Relaxed point defects in SnHfS3 (Pnma)

Each is one defect in a periodic cell, named by the atoms that it adds and removes. Nearby atoms may have rearranged, and its site needn't be the most stable one. Unless it was free, the lattice is the bulk crystal's, which may come from another functional.

One interstitial H atom (HHf12S36Sn12, charge +1), loosely relaxed in r2SCAN+rVV10:
61
Lattice="9.2323 3.6941 0 0 11.0823 0 0 0 13.8889" pbc="T T T"
S 1.592 2.792 0.105
S 1.598 6.476 0.083
S 1.591 10.159 0.1
Hf 6.119 10.134 0.647
Hf 6.119 2.815 0.652
Hf 6.068 6.469 0.696
S 4.493 4.62 1.479
S 4.497 8.33 1.476
S 4.497 12.014 1.465
Sn 8.829 4.639 2.348
Sn 8.842 8.314 2.283
Sn 8.847 12.024 2.278
S 7.138 10.168 2.937
S 7.122 6.484 2.973
S 7.116 13.858 2.954
S 2.52 6.47 3.98
S 2.627 2.71 4.073
S 2.62 10.241 4.065
Sn 4.523 12.019 4.142
Sn 4.255 4.648 4.689
Sn 4.249 8.306 4.676
S 9.095 8.323 5.442
S 9.092 12.002 5.437
S 9.122 4.626 5.456
Hf 1.413 2.845 6.247
Hf 1.484 6.469 6.248
Hf 1.409 10.093 6.241
S 6.205 2.781 6.844
S 6.208 10.161 6.832
S 6.214 6.471 6.852
S 2.998 4.637 7.069
S 2.998 8.308 7.062
S 2.932 12.007 7.27
Hf 7.75 4.627 7.618
Hf 7.747 8.324 7.635
Hf 7.737 12.007 7.633
S 0.121 2.781 8.437
S 0.111 6.475 8.412
S 0.114 10.16 8.427
H 2.429 12.009 8.508
Sn 5.061 2.792 9.311
Sn 5.026 6.463 9.309
Sn 5.061 10.156 9.295
S 6.765 4.631 9.929
S 6.755 8.311 9.93
S 6.762 12.015 9.931
S 2.068 0.933 10.906
S 2.128 4.614 10.908
S 2.128 8.333 10.906
Sn 0.424 6.472 11.516
Sn 0.372 2.804 11.559
Sn 0.373 10.137 11.564
S 4.727 2.761 12.409
S 4.74 6.476 12.397
S 4.726 10.194 12.406
Hf 3.141 4.634 13.2
Hf 3.141 8.321 13.198
Hf 3.088 12.018 13.174
S 7.638 4.644 13.781
S 7.633 8.304 13.765
S 7.627 12.018 13.762

One interstitial H atom (HHf12S36Sn12, charge -1), loosely relaxed in r2SCAN+rVV10:
61
Lattice="9.2323 3.6941 0 0 11.0823 0 0 0 13.8889" pbc="T T T"
S 1.632 6.45 0.126
S 1.651 10.184 0.121
H 3.787 2.771 0.429
Hf 6.139 6.482 0.627
Hf 6.146 10.134 0.619
Hf 5.777 2.766 0.749
S 4.53 8.315 1.452
S 4.498 4.813 1.59
S 4.515 11.805 1.585
Sn 8.761 4.557 2.262
Sn 8.923 8.311 2.326
Sn 8.776 12.068 2.257
S 7.177 6.485 2.928
S 7.192 10.137 2.924
S 6.997 13.849 2.965
S 2.553 2.766 3.963
S 2.48 6.466 3.963
S 2.494 10.167 3.964
Sn 4.2 8.316 4.549
Sn 4.229 4.647 4.627
Sn 4.238 11.984 4.643
S 9.122 4.618 5.442
S 9.109 12.009 5.447
S 9.118 8.305 5.451
Hf 1.492 2.766 6.24
Hf 1.471 6.474 6.26
Hf 1.473 10.151 6.257
S 6.239 2.766 6.832
S 6.22 6.466 6.868
S 6.221 10.16 6.857
S 3 4.623 7.047
S 3.019 8.311 7.02
S 3.006 12.001 7.055
Hf 7.756 4.604 7.59
Hf 7.755 8.319 7.615
Hf 7.765 12.016 7.608
S 0.133 2.772 8.401
S 0.126 6.464 8.421
S 0.132 10.164 8.42
Sn 5.024 10.162 9.34
Sn 5.008 2.775 9.398
Sn 5.036 6.452 9.369
S 6.776 4.615 9.903
S 6.759 8.316 9.921
S 6.752 12.004 9.905
S 2.131 8.313 10.92
S 2.168 0.924 10.97
S 2.148 4.608 10.98
Sn 0.388 2.754 11.362
Sn 0.45 6.45 11.612
Sn 0.449 10.18 11.627
S 4.79 2.776 12.224
S 4.707 6.41 12.421
S 4.717 10.203 12.41
Hf 3.152 8.312 13.204
Hf 3.143 4.446 13.347
Hf 3.165 12.16 13.34
S 7.517 4.53 13.796
S 7.697 8.31 13.763
S 7.538 12.085 13.788
S 1.365 2.747 13.88

One interstitial H atom (HHf12S36Sn12, atomic moments summing to 0.7 μB), loosely relaxed in r2SCAN+rVV10:
61
Lattice="9.2323 3.6941 0 0 11.0823 0 0 0 13.8889" pbc="T T T"
S 1.612 6.452 0.141
S 1.633 10.18 0.139
H 3.791 2.775 0.443
Hf 6.144 6.474 0.607
Hf 6.15 10.124 0.601
Hf 5.808 2.768 0.731
S 4.546 8.314 1.452
S 4.515 4.809 1.584
S 4.525 11.814 1.573
Sn 8.776 4.57 2.236
Sn 8.784 12.051 2.219
Sn 8.941 8.308 2.315
S 7.188 6.479 2.904
S 7.207 10.134 2.903
S 7.03 13.844 2.933
S 2.556 2.766 3.961
S 2.477 6.467 3.962
S 2.493 10.17 3.966
Sn 4.225 4.65 4.634
Sn 4.195 8.316 4.563
Sn 4.238 11.984 4.66
S 9.121 4.625 5.446
S 9.107 12.009 5.446
S 9.113 8.301 5.452
Hf 1.5 2.771 6.235
Hf 1.468 6.47 6.261
Hf 1.476 10.152 6.261
S 6.236 2.768 6.861
S 6.224 6.467 6.884
S 6.217 10.161 6.882
S 3.009 4.626 7.047
S 3.018 8.31 7.021
S 3.009 12.005 7.06
Hf 7.768 4.607 7.585
Hf 7.763 8.322 7.615
Hf 7.78 12.014 7.604
S 0.143 2.774 8.413
S 0.131 6.464 8.429
S 0.134 10.166 8.426
Sn 5.047 2.776 9.406
Sn 5.04 6.46 9.368
Sn 5.036 10.165 9.356
S 6.785 4.621 9.925
S 6.763 8.316 9.933
S 6.768 12.007 9.925
S 2.083 8.318 10.939
S 2.121 0.904 10.979
S 2.124 4.617 10.982
Sn 0.379 2.757 11.327
Sn 0.424 6.446 11.627
Sn 0.423 10.169 11.655
S 4.744 2.758 12.223
S 4.677 6.415 12.412
S 4.688 10.198 12.409
Hf 3.144 8.308 13.229
Hf 3.139 4.464 13.354
Hf 3.155 12.153 13.36
S 7.697 8.305 13.735
S 7.54 12.085 13.747
S 7.526 4.53 13.754
S 1.373 2.756 13.879
